Relaxed structures from a DFT study of Y on Ta's site at the coherent twin boundary on (112) in Ta (Im-3m)

They can include metastable forms and reference structures, such as a clean host or a free molecule. Learned potentials proposed many of the starting structures, and made any amorphous part.

A guest at one site (Ta155Y), relaxed in r2SCAN with the slip held:
156
Lattice="0 -9.348 0 8.5867 4.674 0 0 0 35.1495" pbc="T T T"
Ta 0.499 -7.011 0.633
Ta 3.359 -7.011 0.639
Ta 0.498 -2.337 0.627
Ta 3.361 -2.337 0.634
Ta 6.219 -2.337 0.644
Ta 6.219 2.337 0.638
Ta 2.41 -4.675 1.978
Ta 5.271 -4.679 1.994
Ta 8.137 -4.678 1.98
Ta 2.41 0.001 1.978
Ta 5.271 0.005 1.994
Ta 8.137 0.004 1.98
Ta 1.45 -7.011 3.327
Ta 1.449 -2.337 3.317
Ta 4.318 -2.337 3.334
Ta 7.177 -2.337 3.323
Ta 4.317 2.337 3.338
Ta 7.174 2.337 3.33
Ta 0.489 -4.668 4.668
Ta 3.356 -4.675 4.682
Ta 6.22 -4.683 4.688
Ta 0.489 -0.006 4.668
Ta 3.356 0.001 4.682
Ta 6.22 0.009 4.688
Ta 2.412 -7.011 6.034
Ta 2.4 -2.337 6.002
Ta 5.255 -2.337 6.037
Ta 8.094 -2.337 5.973
Ta 5.249 2.337 6.05
Ta 8.108 2.337 6.028
Ta 1.464 -4.602 7.293
Ta 1.464 -0.072 7.293
Ta 4.292 -4.672 7.363
Ta 7.151 -4.681 7.36
Ta 4.292 -0.002 7.363
Ta 7.151 0.007 7.36
Ta 3.4 -2.337 8.738
Ta 6.195 -2.337 8.729
Y 0.579 -7.011 8.786
Ta 3.552 -7.011 8.806
Ta 0.568 -2.337 8.766
Ta 6.333 2.337 8.78
Ta 4.879 -4.67 10.135
Ta 2.063 -4.626 10.133
Ta 2.063 -0.048 10.133
Ta 4.879 -0.004 10.135
Ta 7.697 -4.709 10.171
Ta 7.697 0.035 10.171
Ta 2.891 -7.011 11.544
Ta 0.003 -2.337 11.544
Ta 2.881 -2.337 11.537
Ta 5.775 -2.337 11.514
Ta 5.736 2.337 11.533
Ta 0.02 -7.011 11.641
Ta 3.83 -4.669 12.846
Ta 3.83 -0.005 12.846
Ta 0.971 -4.665 12.853
Ta 6.689 -4.677 12.853
Ta 0.971 -0.009 12.853
Ta 6.689 0.003 12.853
Ta 1.923 -7.011 14.211
Ta 1.924 -2.337 14.206
Ta 4.792 -2.337 14.196
Ta 7.651 -2.337 14.229
Ta 4.789 2.337 14.192
Ta 7.647 2.337 14.208
Ta 5.745 -4.677 15.546
Ta 5.745 0.003 15.546
Ta 0.026 -4.667 15.556
Ta 2.885 -4.671 15.55
Ta 0.026 -0.007 15.556
Ta 2.885 -0.003 15.55
Ta 0.98 -7.011 16.901
Ta 3.837 -7.011 16.887
Ta 0.976 -2.337 16.907
Ta 3.841 -2.337 16.895
Ta 6.702 -2.337 16.893
Ta 6.698 2.337 16.899
Ta 1.925 -4.673 18.25
Ta 4.787 -4.674 18.244
Ta 7.648 -4.675 18.248
Ta 1.925 -0.001 18.25
Ta 4.787 0 18.244
Ta 7.648 0.001 18.248
Ta 0.012 -7.011 19.594
Ta 2.873 -7.011 19.591
Ta 0.01 -2.337 19.598
Ta 2.876 -2.337 19.591
Ta 5.738 -2.337 19.591
Ta 5.734 2.337 19.593
Ta 0.965 -4.674 20.942
Ta 3.828 -4.674 20.937
Ta 6.69 -4.675 20.938
Ta 0.965 0 20.942
Ta 3.828 0 20.937
Ta 6.69 0.001 20.938
Ta 1.923 -7.011 22.288
Ta 1.925 -2.337 22.288
Ta 4.786 -2.337 22.287
Ta 7.647 -2.337 22.286
Ta 4.785 2.337 22.287
Ta 7.648 2.337 22.289
Ta 0.027 -4.674 23.639
Ta 2.89 -4.674 23.638
Ta 5.751 -4.674 23.638
Ta 0.027 0.001 23.639
Ta 2.89 0 23.638
Ta 5.751 0 23.638
Ta 0.978 -7.011 24.942
Ta 3.84 -7.011 24.942
Ta 0.978 -2.337 24.942
Ta 3.84 -2.337 24.941
Ta 6.702 -2.337 24.943
Ta 6.703 2.337 24.942
Ta 1.833 -4.674 26.342
Ta 4.696 -4.674 26.343
Ta 7.558 -4.674 26.343
Ta 1.833 0 26.342
Ta 4.696 0 26.343
Ta 7.558 0 26.343
Ta 0.405 -7.011 27.687
Ta 3.267 -7.011 27.688
Ta 0.405 -2.337 27.688
Ta 3.267 -2.337 27.689
Ta 6.129 -2.337 27.69
Ta 6.13 2.337 27.689
Ta 2.413 -4.674 29.087
Ta 5.275 -4.674 29.089
Ta 8.137 -4.673 29.088
Ta 2.413 0 29.087
Ta 5.275 0 29.089
Ta 8.137 -0.001 29.088
Ta 1.464 -7.011 30.389
Ta 1.464 -2.337 30.391
Ta 4.326 -2.337 30.394
Ta 7.187 -2.337 30.395
Ta 4.326 2.337 30.392
Ta 7.188 2.337 30.392
Ta 0.498 -4.674 31.742
Ta 3.361 -4.674 31.744
Ta 6.223 -4.674 31.745
Ta 0.498 0 31.742
Ta 3.361 0 31.744
Ta 6.223 0 31.745
Ta 2.402 -7.011 33.09
Ta 2.404 -2.337 33.089
Ta 5.266 -2.337 33.094
Ta 8.127 -2.337 33.09
Ta 5.264 2.337 33.092
Ta 8.126 2.337 33.088
Ta 1.448 -4.675 34.434
Ta 4.31 -4.675 34.44
Ta 7.172 -4.674 34.438
Ta 1.448 0.001 34.434
Ta 4.31 0.001 34.44
Ta 7.172 0 34.438

A guest at one site (Ta155Y), relaxed in r2SCAN with the slip held:
156
Lattice="0 -9.348 0 8.5867 4.674 0 0 0 35.1495" pbc="T T T"
Ta 0.494 -7.005 0.632
Ta 3.353 -7.011 0.63
Ta 0.494 -2.343 0.632
Ta 3.353 -2.337 0.63
Ta 6.215 -2.333 0.638
Ta 6.215 2.333 0.638
Ta 2.398 -4.674 1.972
Ta 5.264 -4.674 1.977
Ta 8.129 -4.674 1.961
Ta 2.412 0 1.988
Ta 5.276 0 1.987
Ta 8.124 0 1.985
Ta 1.45 -7.006 3.331
Ta 1.45 -2.342 3.331
Ta 4.315 -2.34 3.328
Ta 7.182 -2.335 3.334
Ta 4.315 2.34 3.328
Ta 7.182 2.335 3.334
Ta 0.471 0 4.59
Ta 0.496 -4.674 4.689
Ta 3.369 -4.674 4.658
Ta 6.219 -4.674 4.674
Ta 3.377 0 4.683
Ta 6.223 0 4.689
Ta 2.426 -6.933 6.005
Ta 2.426 -2.415 6.005
Ta 5.267 -2.352 6.039
Ta 8.117 -2.336 6.047
Ta 8.117 2.336 6.047
Ta 5.267 2.352 6.039
Ta 7.058 -4.674 7.347
Ta 4.435 0 7.331
Ta 1.429 -4.674 7.37
Ta 4.282 -4.674 7.361
Y 1.474 0 7.401
Ta 7.182 0 7.364
Ta 3.469 -6.987 8.779
Ta 3.469 -2.361 8.779
Ta 6.324 -2.351 8.765
Ta 6.324 2.351 8.765
Ta 0.586 -6.933 8.857
Ta 0.586 -2.415 8.857
Ta 2.022 -4.674 10.146
Ta 4.883 -4.674 10.129
Ta 4.841 0 10.099
Ta 7.718 0 10.13
Ta 7.73 -4.674 10.164
Ta 1.996 0 10.253
Ta 2.865 -7.003 11.544
Ta 2.865 -2.345 11.544
Ta 5.724 -2.331 11.527
Ta 5.724 2.331 11.527
Ta 0.004 -7.004 11.557
Ta 0.004 -2.344 11.557
Ta 3.823 -4.674 12.847
Ta 6.673 -4.674 12.846
Ta 3.822 0 12.833
Ta 6.681 0 12.833
Ta 0.961 -4.674 12.864
Ta 0.95 0 12.869
Ta 1.928 -7.007 14.21
Ta 1.928 -2.341 14.21
Ta 4.789 -2.336 14.195
Ta 7.647 -2.332 14.2
Ta 4.789 2.336 14.195
Ta 7.647 2.332 14.2
Ta 5.747 -4.674 15.543
Ta 2.889 0 15.548
Ta 5.748 0 15.536
Ta 0.023 -4.674 15.558
Ta 2.887 -4.674 15.554
Ta 0.022 0 15.552
Ta 0.979 -7.011 16.9
Ta 3.842 -7.012 16.895
Ta 0.979 -2.337 16.9
Ta 3.842 -2.336 16.895
Ta 6.703 -2.336 16.891
Ta 6.703 2.336 16.891
Ta 1.929 -4.674 18.249
Ta 4.792 -4.674 18.241
Ta 7.653 -4.674 18.243
Ta 1.929 0 18.244
Ta 4.792 0 18.24
Ta 7.653 0 18.246
Ta 0.018 -7.011 19.592
Ta 2.88 -7.012 19.591
Ta 0.018 -2.337 19.592
Ta 2.88 -2.336 19.591
Ta 5.742 -2.336 19.588
Ta 5.742 2.336 19.588
Ta 0.973 -4.674 20.94
Ta 3.835 -4.674 20.936
Ta 6.696 -4.674 20.934
Ta 0.972 0 20.938
Ta 3.835 0 20.938
Ta 6.696 0 20.936
Ta 1.931 -7.011 22.286
Ta 1.931 -2.337 22.286
Ta 4.793 -2.337 22.284
Ta 7.655 -2.337 22.284
Ta 4.793 2.337 22.284
Ta 7.655 2.337 22.284
Ta 0.034 -4.674 23.636
Ta 2.896 -4.674 23.636
Ta 5.759 -4.674 23.634
Ta 0.034 0 23.637
Ta 2.897 0 23.636
Ta 5.759 0 23.636
Ta 0.984 -7.01 24.941
Ta 3.846 -7.011 24.94
Ta 0.984 -2.338 24.941
Ta 3.846 -2.337 24.94
Ta 6.708 -2.338 24.94
Ta 6.708 2.338 24.94
Ta 1.838 -4.674 26.341
Ta 4.7 -4.674 26.34
Ta 7.562 -4.674 26.34
Ta 1.836 0 26.339
Ta 4.699 0 26.341
Ta 7.561 0 26.34
Ta 0.401 -7.011 27.685
Ta 3.263 -7.011 27.685
Ta 0.401 -2.337 27.685
Ta 3.263 -2.337 27.685
Ta 6.125 -2.337 27.685
Ta 6.125 2.337 27.685
Ta 2.408 -4.674 29.087
Ta 5.27 -4.674 29.086
Ta 8.131 -4.674 29.088
Ta 2.408 0 29.084
Ta 5.27 0 29.086
Ta 8.133 0 29.085
Ta 1.456 -7.012 30.39
Ta 1.456 -2.336 30.39
Ta 4.319 -2.336 30.391
Ta 7.18 -2.337 30.391
Ta 4.319 2.336 30.391
Ta 7.18 2.337 30.391
Ta 0.489 -4.674 31.738
Ta 3.353 -4.674 31.741
Ta 6.216 -4.674 31.743
Ta 0.49 0 31.741
Ta 3.352 0 31.742
Ta 6.214 0 31.74
Ta 2.396 -7.011 33.087
Ta 2.396 -2.337 33.087
Ta 5.257 -2.336 33.089
Ta 8.12 -2.337 33.088
Ta 5.257 2.336 33.089
Ta 8.12 2.337 33.088
Ta 1.438 -4.674 34.429
Ta 4.304 -4.674 34.431
Ta 7.163 -4.674 34.441
Ta 1.443 0 34.439
Ta 4.302 0 34.442
Ta 7.159 0 34.436

A guest at one site (Ta155Y), relaxed in r2SCAN with the slip held:
156
Lattice="0 -9.348 0 8.5867 4.674 0 0 0 35.1495" pbc="T T T"
Ta 0.494 -7.011 0.61
Ta 3.361 -7.011 0.625
Ta 0.494 -2.337 0.633
Ta 3.353 -2.337 0.622
Ta 6.219 -2.337 0.637
Ta 6.226 2.337 0.641
Ta 2.408 -4.668 1.972
Ta 5.274 -4.67 1.986
Ta 8.137 -4.676 1.984
Ta 2.408 -0.006 1.972
Ta 5.274 -0.004 1.986
Ta 8.137 0.002 1.984
Ta 1.435 -7.011 3.233
Ta 1.453 -2.337 3.334
Ta 4.334 -2.337 3.314
Ta 7.191 -2.337 3.349
Ta 4.338 2.337 3.319
Ta 7.184 2.337 3.339
Ta 3.395 -4.596 4.639
Ta 3.395 -0.078 4.639
Ta 0.48 -4.666 4.679
Ta 6.226 -4.676 4.7
Ta 0.48 -0.008 4.679
Ta 6.226 0.002 4.7
Ta 2.385 -2.337 6.049
Y 2.395 -7.011 6.057
Ta 5.228 -2.337 6.061
Ta 8.022 -2.337 6.077
Ta 5.347 2.337 6.062
Ta 8.135 2.337 6.053
Ta 4.294 -4.677 7.384
Ta 7.147 -4.671 7.378
Ta 1.393 -4.595 7.41
Ta 1.393 -0.079 7.41
Ta 4.294 0.003 7.384
Ta 7.147 -0.002 7.378
Ta 0.549 -7.011 8.794
Ta 0.574 -2.337 8.813
Ta 3.443 -2.337 8.781
Ta 6.302 -2.337 8.79
Ta 6.319 2.337 8.794
Ta 3.492 -7.011 8.877
Ta 2.018 -4.673 10.137
Ta 4.881 -4.671 10.143
Ta 7.739 -4.676 10.141
Ta 2.018 -0.001 10.137
Ta 4.881 -0.003 10.143
Ta 7.739 0.002 10.141
Ta 0.009 -7.011 11.533
Ta 2.866 -2.337 11.541
Ta 5.731 -2.337 11.54
Ta 5.734 2.337 11.542
Ta 2.876 -7.011 11.555
Ta 0.009 -2.337 11.559
Ta 0.961 -4.674 12.845
Ta 3.825 -4.673 12.85
Ta 6.686 -4.673 12.848
Ta 0.961 0 12.845
Ta 3.825 -0.001 12.85
Ta 6.686 -0.001 12.848
Ta 1.925 -7.011 14.201
Ta 1.928 -2.337 14.2
Ta 4.79 -2.337 14.198
Ta 7.652 -2.337 14.198
Ta 4.789 2.337 14.2
Ta 7.65 2.337 14.2
Ta 0.023 -4.675 15.546
Ta 2.885 -4.673 15.548
Ta 5.748 -4.673 15.547
Ta 0.023 0.001 15.546
Ta 2.885 -0.001 15.548
Ta 5.748 -0.001 15.547
Ta 0.978 -7.011 16.892
Ta 3.84 -7.011 16.894
Ta 0.977 -2.337 16.895
Ta 3.839 -2.337 16.893
Ta 6.703 -2.337 16.894
Ta 6.702 2.337 16.893
Ta 1.926 -4.674 18.241
Ta 4.788 -4.674 18.241
Ta 7.651 -4.674 18.24
Ta 1.926 0 18.241
Ta 4.788 0 18.241
Ta 7.651 0 18.24
Ta 0.013 -7.011 19.588
Ta 2.875 -7.011 19.588
Ta 0.013 -2.337 19.589
Ta 2.875 -2.337 19.588
Ta 5.738 -2.337 19.588
Ta 5.737 2.337 19.588
Ta 0.968 -4.674 20.935
Ta 3.83 -4.674 20.935
Ta 6.692 -4.674 20.934
Ta 0.968 0 20.935
Ta 3.83 0 20.935
Ta 6.692 0 20.934
Ta 1.926 -7.011 22.281
Ta 1.926 -2.337 22.281
Ta 4.789 -2.337 22.282
Ta 7.651 -2.337 22.282
Ta 4.789 2.337 22.282
Ta 7.651 2.337 22.282
Ta 0.03 -4.674 23.633
Ta 2.892 -4.674 23.633
Ta 5.755 -4.674 23.633
Ta 0.03 0 23.633
Ta 2.892 0 23.633
Ta 5.755 0 23.633
Ta 0.98 -7.011 24.937
Ta 3.843 -7.011 24.937
Ta 0.98 -2.337 24.936
Ta 3.843 -2.337 24.938
Ta 6.704 -2.337 24.938
Ta 6.705 2.337 24.938
Ta 1.836 -4.674 26.337
Ta 4.699 -4.674 26.338
Ta 7.561 -4.674 26.338
Ta 1.836 0 26.337
Ta 4.699 0 26.338
Ta 7.561 0 26.338
Ta 0.404 -7.011 27.685
Ta 3.267 -7.011 27.681
Ta 0.405 -2.337 27.681
Ta 3.268 -2.337 27.683
Ta 6.13 -2.337 27.683
Ta 6.129 2.337 27.683
Ta 2.414 -4.674 29.082
Ta 5.277 -4.674 29.084
Ta 8.138 -4.675 29.084
Ta 2.414 0 29.082
Ta 5.277 0 29.084
Ta 8.138 0.001 29.084
Ta 1.464 -7.011 30.386
Ta 1.461 -2.337 30.382
Ta 4.326 -2.337 30.387
Ta 7.189 -2.337 30.39
Ta 4.326 2.337 30.387
Ta 7.186 2.337 30.388
Ta 0.498 -4.674 31.736
Ta 3.361 -4.674 31.735
Ta 6.222 -4.674 31.74
Ta 0.498 0 31.736
Ta 3.361 0 31.735
Ta 6.222 0 31.74
Ta 2.405 -7.011 33.085
Ta 2.401 -2.337 33.076
Ta 5.265 -2.337 33.083
Ta 8.125 -2.337 33.092
Ta 5.265 2.337 33.093
Ta 8.122 2.337 33.089
Ta 1.448 -4.668 34.429
Ta 4.309 -4.672 34.43
Ta 7.168 -4.677 34.442
Ta 1.448 -0.006 34.429
Ta 4.309 -0.002 34.43
Ta 7.168 0.003 34.442

A guest at one site (Ta155Y), relaxed in r2SCAN with the slip held:
156
Lattice="0 -9.348 0 8.5867 4.674 0 0 0 35.1495" pbc="T T T"
Ta 0.488 -7.006 0.634
Ta 3.399 -6.929 0.594
Ta 3.399 -2.419 0.594
Ta 0.488 -2.342 0.634
Ta 6.23 -2.337 0.646
Ta 6.23 2.337 0.646
Ta 2.409 -4.674 2.005
Ta 5.248 -4.674 2.005
Ta 8.026 -4.674 2
Y 2.415 0 2.016
Ta 5.382 0 2.003
Ta 8.156 0 2.005
Ta 1.408 -6.928 3.416
Ta 1.408 -2.42 3.416
Ta 4.32 -2.342 3.374
Ta 7.166 -2.34 3.36
Ta 4.32 2.342 3.374
Ta 7.166 2.34 3.36
Ta 3.353 -4.674 4.723
Ta 6.208 -4.674 4.722
Ta 0.467 0 4.731
Ta 6.206 0 4.719
Ta 0.474 -4.674 4.75
Ta 3.375 0 4.829
Ta 2.385 -7.005 6.089
Ta 2.385 -2.343 6.089
Ta 5.243 -2.343 6.081
Ta 8.106 -2.336 6.078
Ta 5.243 2.343 6.081
Ta 8.106 2.336 6.078
Ta 1.436 -4.674 7.4
Ta 4.296 -4.674 7.39
Ta 7.149 -4.674 7.383
Ta 1.433 0 7.392
Ta 4.298 0 7.406
Ta 7.159 0 7.384
Ta 0.576 -7.011 8.792
Ta 3.438 -7.009 8.792
Ta 0.576 -2.337 8.792
Ta 3.438 -2.339 8.792
Ta 6.305 -2.34 8.783
Ta 6.305 2.34 8.783
Ta 2.011 -4.674 10.139
Ta 4.875 -4.674 10.134
Ta 7.737 -4.674 10.13
Ta 2.011 0 10.134
Ta 4.875 0 10.135
Ta 7.737 0 10.134
Ta 0.006 -7.011 11.535
Ta 2.87 -7.011 11.537
Ta 0.006 -2.337 11.535
Ta 2.87 -2.337 11.537
Ta 5.732 -2.338 11.535
Ta 5.732 2.338 11.535
Ta 0.959 -4.674 12.84
Ta 3.822 -4.674 12.841
Ta 6.683 -4.674 12.839
Ta 0.959 0 12.839
Ta 3.822 0 12.84
Ta 6.682 0 12.838
Ta 1.925 -7.011 14.191
Ta 1.925 -2.337 14.191
Ta 4.787 -2.337 14.19
Ta 7.649 -2.337 14.19
Ta 4.787 2.337 14.19
Ta 7.649 2.337 14.19
Ta 0.021 -4.674 15.538
Ta 2.884 -4.674 15.539
Ta 5.746 -4.674 15.538
Ta 0.022 0 15.537
Ta 2.885 0 15.539
Ta 5.746 0 15.538
Ta 0.977 -7.011 16.884
Ta 3.84 -7.011 16.885
Ta 0.977 -2.337 16.884
Ta 3.84 -2.337 16.885
Ta 6.702 -2.337 16.884
Ta 6.702 2.337 16.884
Ta 1.927 -4.674 18.232
Ta 4.789 -4.674 18.232
Ta 7.652 -4.674 18.232
Ta 1.927 0 18.232
Ta 4.789 0 18.232
Ta 7.651 0 18.231
Ta 0.014 -7.011 19.579
Ta 2.876 -7.011 19.58
Ta 0.014 -2.337 19.579
Ta 2.876 -2.337 19.58
Ta 5.738 -2.337 19.579
Ta 5.738 2.337 19.579
Ta 0.97 -4.674 20.926
Ta 3.832 -4.674 20.926
Ta 6.694 -4.674 20.926
Ta 0.969 0 20.927
Ta 3.832 0 20.926
Ta 6.694 0 20.926
Ta 1.929 -7.011 22.273
Ta 1.929 -2.337 22.273
Ta 4.791 -2.337 22.273
Ta 7.653 -2.337 22.273
Ta 4.791 2.337 22.273
Ta 7.653 2.337 22.273
Ta 0.032 -4.674 23.624
Ta 2.894 -4.674 23.624
Ta 5.756 -4.674 23.624
Ta 0.031 0 23.626
Ta 2.895 0 23.624
Ta 5.757 0 23.625
Ta 0.983 -7.012 24.929
Ta 3.845 -7.012 24.928
Ta 0.983 -2.336 24.929
Ta 3.845 -2.336 24.928
Ta 6.708 -2.338 24.929
Ta 6.708 2.338 24.929
Ta 1.837 -4.674 26.327
Ta 4.7 -4.674 26.328
Ta 7.567 -4.674 26.332
Ta 1.842 0 26.327
Ta 4.702 0 26.329
Ta 7.564 0 26.328
Ta 0.41 -7.01 27.674
Ta 3.273 -7.011 27.672
Ta 0.41 -2.338 27.674
Ta 3.273 -2.337 27.672
Ta 6.134 -2.337 27.674
Ta 6.134 2.337 27.674
Ta 2.417 -4.674 29.067
Ta 5.281 -4.674 29.072
Ta 8.139 -4.674 29.081
Ta 2.421 0 29.074
Ta 5.281 0 29.08
Ta 8.141 0 29.076
Ta 1.47 -7.006 30.377
Ta 1.47 -2.342 30.377
Ta 4.331 -2.337 30.377
Ta 7.192 -2.334 30.385
Ta 4.331 2.337 30.377
Ta 7.192 2.334 30.385
Ta 0.499 -4.674 31.733
Ta 3.357 -4.674 31.723
Ta 6.224 -4.674 31.732
Ta 0.5 0 31.711
Ta 3.368 0 31.728
Ta 6.233 0 31.738
Ta 2.403 -7.007 33.077
Ta 2.403 -2.341 33.077
Ta 5.27 -2.34 33.084
Ta 8.133 -2.334 33.083
Ta 5.27 2.34 33.084
Ta 8.133 2.334 33.083
Ta 1.421 0 34.339
Ta 1.448 -4.674 34.435
Ta 4.325 -4.674 34.412
Ta 7.177 -4.674 34.437
Ta 4.334 0 34.424
Ta 7.177 0 34.436

A guest at one site (Ta155Y), relaxed in r2SCAN with the slip held:
156
Lattice="0 -9.348 0 8.5867 4.674 0 0 0 35.1495" pbc="T T T"
Ta 6.116 -2.337 0.649
Y 0.495 -7.011 0.655
Ta 3.461 -7.011 0.66
Ta 0.495 -2.337 0.655
Ta 3.335 -2.337 0.654
Ta 6.242 2.337 0.655
Ta 2.417 -4.668 2.025
Ta 5.262 -4.672 2.011
Ta 2.417 -0.006 2.025
Ta 5.262 -0.002 2.011
Ta 8.092 -4.757 2.066
Ta 8.092 0.083 2.066
Ta 1.451 -2.337 3.374
Ta 4.307 -2.337 3.372
Ta 7.153 -2.337 3.38
Ta 4.308 2.337 3.37
Ta 7.159 2.337 3.4
Ta 1.475 -7.011 3.476
Ta 0.492 -4.669 4.735
Ta 3.35 -4.67 4.726
Ta 6.213 -4.675 4.724
Ta 0.492 -0.005 4.735
Ta 3.35 -0.004 4.726
Ta 6.213 0.001 4.724
Ta 2.391 -7.011 6.101
Ta 2.39 -2.337 6.081
Ta 5.242 -2.337 6.075
Ta 8.108 -2.337 6.084
Ta 5.254 2.337 6.079
Ta 8.118 2.337 6.092
Ta 1.435 -4.67 7.39
Ta 4.302 -4.672 7.38
Ta 7.161 -4.674 7.39
Ta 1.435 -0.004 7.39
Ta 4.302 -0.002 7.38
Ta 7.161 0 7.39
Ta 0.58 -7.011 8.787
Ta 3.447 -7.011 8.784
Ta 0.583 -2.337 8.795
Ta 3.447 -2.337 8.784
Ta 6.307 -2.337 8.78
Ta 6.306 2.337 8.79
Ta 2.015 -4.673 10.135
Ta 4.877 -4.672 10.131
Ta 7.739 -4.673 10.134
Ta 2.015 -0.001 10.135
Ta 4.877 -0.002 10.131
Ta 7.739 -0.001 10.134
Ta 0.01 -7.011 11.533
Ta 2.871 -7.011 11.533
Ta 0.008 -2.337 11.535
Ta 2.871 -2.337 11.533
Ta 5.733 -2.337 11.532
Ta 5.732 2.337 11.532
Ta 0.959 -4.674 12.837
Ta 3.821 -4.674 12.836
Ta 6.683 -4.674 12.837
Ta 0.959 0 12.837
Ta 3.821 0 12.836
Ta 6.683 0 12.837
Ta 1.925 -7.011 14.189
Ta 1.925 -2.337 14.188
Ta 4.787 -2.337 14.188
Ta 7.649 -2.337 14.188
Ta 4.787 2.337 14.188
Ta 7.649 2.337 14.189
Ta 0.022 -4.674 15.535
Ta 2.884 -4.674 15.536
Ta 5.746 -4.674 15.535
Ta 0.022 0 15.535
Ta 2.884 0 15.536
Ta 5.746 0 15.535
Ta 0.977 -7.011 16.882
Ta 3.839 -7.011 16.882
Ta 0.977 -2.337 16.882
Ta 3.84 -2.337 16.882
Ta 6.701 -2.337 16.882
Ta 6.701 2.337 16.882
Ta 1.926 -4.674 18.23
Ta 4.789 -4.674 18.229
Ta 7.651 -4.674 18.229
Ta 1.926 0 18.23
Ta 4.789 0 18.229
Ta 7.651 0 18.229
Ta 0.014 -7.011 19.577
Ta 2.876 -7.011 19.577
Ta 0.014 -2.337 19.577
Ta 2.877 -2.337 19.577
Ta 5.739 -2.337 19.577
Ta 5.738 2.337 19.577
Ta 0.969 -4.674 20.923
Ta 3.832 -4.674 20.924
Ta 6.693 -4.674 20.923
Ta 0.969 0 20.923
Ta 3.832 0 20.924
Ta 6.693 0 20.923
Ta 1.929 -7.011 22.27
Ta 1.929 -2.337 22.27
Ta 4.79 -2.337 22.271
Ta 7.653 -2.337 22.27
Ta 4.791 2.337 22.271
Ta 7.653 2.337 22.27
Ta 0.032 -4.674 23.621
Ta 2.895 -4.674 23.622
Ta 5.757 -4.674 23.623
Ta 0.032 0 23.621
Ta 2.895 0 23.622
Ta 5.757 0 23.623
Ta 0.981 -7.011 24.926
Ta 3.844 -7.011 24.927
Ta 0.983 -2.337 24.923
Ta 3.845 -2.337 24.927
Ta 6.707 -2.337 24.926
Ta 6.707 2.337 24.926
Ta 1.838 -4.675 26.325
Ta 4.7 -4.676 26.328
Ta 7.563 -4.675 26.324
Ta 1.838 0.001 26.325
Ta 4.7 0.002 26.328
Ta 7.563 0.001 26.324
Ta 0.411 -7.011 27.672
Ta 3.271 -7.011 27.679
Ta 0.407 -2.337 27.664
Ta 3.271 -2.337 27.669
Ta 6.131 -2.337 27.675
Ta 6.13 2.337 27.675
Ta 2.416 -4.674 29.069
Ta 5.275 -4.676 29.079
Ta 8.142 -4.678 29.068
Ta 2.416 0 29.069
Ta 5.275 0.002 29.079
Ta 8.142 0.004 29.068
Ta 1.469 -7.011 30.375
Ta 1.459 -2.337 30.367
Ta 4.323 -2.337 30.38
Ta 7.186 -2.337 30.358
Ta 4.335 2.337 30.384
Ta 7.188 2.337 30.378
Ta 0.499 -4.669 31.723
Ta 3.365 -4.673 31.735
Ta 6.227 -4.678 31.732
Ta 0.499 -0.005 31.723
Ta 3.365 -0.001 31.735
Ta 6.227 0.004 31.732
Ta 8.102 -2.337 32.983
Ta 2.425 -7.011 33.079
Ta 2.419 -2.337 33.059
Ta 5.27 -2.337 33.088
Ta 5.271 2.337 33.087
Ta 8.127 2.337 33.085
Ta 4.315 -4.676 34.447
Ta 7.161 -4.68 34.434
Ta 1.485 -4.591 34.393
Ta 1.485 -0.083 34.393
Ta 4.315 0.002 34.447
Ta 7.161 0.006 34.434
